Relaxed structures from a DFT study of the aqueous equilibrium [Ga(C2H3O2)(H2O)5]²⁺ + C2H3O2⁻ ⇌ [Ga(C2H3O2)2(H2O)4]⁺ + H2O; ligand, in any protonation state: acetate

They can include metastable forms and fragments. Learned potentials proposed many of the starting structures.

A dissolved species (4 C, 1 Ga, 14 H and 8 O atoms, charge +1, singlet), relaxed in B3LYP-D4 in a continuum of water:
27
pbc="F F F"
Ga -0.027 0.027 -0.065
O 1.677 0.896 -0.398
C 2.865 0.386 -0.459
C 3.976 1.375 -0.685
O 3.1 -0.835 -0.339
H 3.784 1.93 -1.616
H 3.979 2.107 0.137
H 4.949 0.872 -0.742
O -1.83 -0.674 0.089
C -2.535 -0.923 1.146
C -3.904 -1.489 0.883
O -2.13 -0.721 2.31
H -4.453 -1.65 1.819
H -3.8 -2.442 0.342
H -4.464 -0.802 0.23
O 0.765 -1.82 -0.009
O -0.816 1.925 -0.092
O -0.296 -0.142 -2.094
O 0.238 0.152 1.925
H 0.462 -2.402 -0.727
H 1.757 -1.646 -0.154
H -0.297 2.582 -0.588
H -1.728 1.985 -0.426
H -1.22 -0.103 -2.397
H 0.199 0.499 -2.632
H -0.664 -0.14 2.296
H 0.411 1.053 2.246

A dissolved species (4 C, 1 Ga, 12 H and 7 O atoms, charge +1, singlet), relaxed in B3LYP-D4 in a continuum of water:
24
pbc="F F F"
Ga 0.271 -0.304 0.283
O 0.416 0.94 -1.162
C 0.067 0.809 -2.408
C 0.402 1.982 -3.287
O -0.505 -0.201 -2.859
H 0.092 1.8 -4.322
H 1.486 2.17 -3.243
H -0.102 2.88 -2.896
O -1.385 0.453 1.252
C -1.227 -0.405 2.179
C -2.135 -0.495 3.357
O -0.224 -1.189 2.048
H -2.446 -1.541 3.5
H -1.571 -0.193 4.254
H -3.009 0.155 3.234
O 1.873 -1.477 -0.061
O 1.485 0.959 1.324
O -0.853 -1.6 -0.754
H 1.88 -1.939 -0.919
H 2.746 -1.054 0.034
H 2.165 1.424 0.805
H 1.931 0.592 2.107
H -0.553 -2.525 -0.758
H -0.805 -1.241 -1.704

A dissolved species (4 C, 1 Ga, 14 H and 8 O atoms, charge +1, singlet), relaxed in B3LYP-D4 in a continuum of water:
27
pbc="F F F"
Ga 0.576 -0.505 0.309
O 0.273 -0.117 -1.569
C 0.448 0.993 -2.212
C 0.02 0.974 -3.654
O 0.933 2.021 -1.695
H 0.548 0.164 -4.18
H 0.225 1.935 -4.141
H -1.057 0.75 -3.706
O -1.136 0.282 0.814
C -1.701 0.352 1.973
C -3.015 1.085 2.011
O -1.212 -0.146 3.011
H -2.853 2.126 1.691
H -3.449 1.068 3.018
H -3.71 0.625 1.292
O 0.94 -1.175 2.158
O -0.333 -2.309 -0.033
O 2.399 -1.331 -0.185
O 1.518 1.242 0.666
H 1.756 -0.834 2.564
H 0.018 -3.059 0.477
H 2.595 -2.2 0.207
H 1.396 1.734 -0.217
H 0.146 -0.812 2.694
H 2.548 -1.425 -1.142
H -0.347 -2.591 -0.964
H 2.474 1.156 0.817

A dissolved species (4 C, 1 Ga, 14 H and 8 O atoms, charge +1, singlet), relaxed in B3LYP-D4 in a continuum of water:
27
pbc="F F F"
Ga 0.703 -0.348 0.276
O 0.417 0.399 -1.492
C -0.373 -0.01 -2.432
C -0.44 0.877 -3.645
O -1.042 -1.062 -2.362
H -0.79 1.876 -3.342
H -1.112 0.46 -4.404
H 0.571 0.999 -4.063
O -0.917 0.494 0.965
C -1.404 0.491 2.161
C -2.72 1.2 2.328
O -0.839 -0.056 3.135
H -2.606 2.251 2.019
H -3.069 1.151 3.366
H -3.465 0.743 1.659
O 1.264 -0.994 2.082
O -0.312 -2.045 -0.118
O 2.413 -1.272 -0.414
O 1.785 1.344 0.685
H 0.477 -0.718 2.678
H 0.246 -2.837 -0.205
H 3.207 -1.162 0.139
H 2.115 1.818 -0.098
H 1.374 -1.957 2.16
H 2.672 -1.012 -1.315
H -0.703 -1.851 -1.038
H 2.55 1.22 1.274

A dissolved species with 12 outer waters (4 C, 1 Ga, 38 H and 20 O atoms, charge +1, singlet), relaxed in B3LYP-D4 in a continuum of water:
63
pbc="F F F"
Ga 0.011 -0.792 1.066
O 1.777 0.077 1.071
C 2.938 -0.446 0.896
C 4.098 0.506 0.763
O 3.133 -1.683 0.812
H 3.819 1.526 1.055
H 4.945 0.148 1.363
H 4.416 0.513 -0.292
O -1.739 -1.719 1.043
C -2.862 -1.329 1.548
C -4.077 -2.089 1.09
O -2.956 -0.368 2.342
H -4.951 -1.855 1.71
H -3.876 -3.169 1.097
H -4.285 -1.799 0.047
O 0.848 -2.468 1.86
O -0.775 0.863 0.304
O 0.288 -1.561 -0.763
O -0.349 -0.05 2.903
H 0.389 -3.285 1.531
H 1.771 -2.453 1.481
H -0.252 1.709 0.248
H -1.544 0.87 -0.337
H -0.543 -1.571 -1.314
H 0.953 -1.04 -1.305
H -1.339 0.008 2.926
H 0.008 0.895 2.986
O 0.078 -0.635 -4.262
H -0.221 0.156 -4.736
H -0.669 -0.873 -3.665
O 0.72 3.043 0.289
H 1.393 2.852 -0.42
H 0.287 3.871 0.031
O 2.484 2.373 -1.634
H 2.307 1.439 -1.911
H 2.38 2.901 -2.44
O 0.639 2.377 3.043
H 1.551 2.251 3.397
H 0.757 2.657 2.109
O -0.861 -4.349 0.938
H -0.674 -4.678 0.046
H -1.413 -3.549 0.805
O -2.891 0.861 -1.265
H -2.87 1.626 -1.889
H -3.596 1.049 -0.598
O 1.959 -0.226 -2.31
H 2.72 -0.854 -2.342
H 1.42 -0.353 -3.129
O -1.841 -1.37 -2.363
H -2.46 -2.105 -2.485
H -2.364 -0.62 -1.981
O 4.016 -2.013 -1.875
H 3.802 -2.056 -0.918
H 3.855 -2.909 -2.208
O -2.725 2.979 -2.995
H -1.834 3.364 -2.972
H -2.859 2.732 -3.924
O -4.64 1.344 0.812
H -4.608 2.275 1.079
H -4.137 0.865 1.504
O 3.137 1.863 4.102
H 3.522 2.584 4.626
H 3.791 1.693 3.406
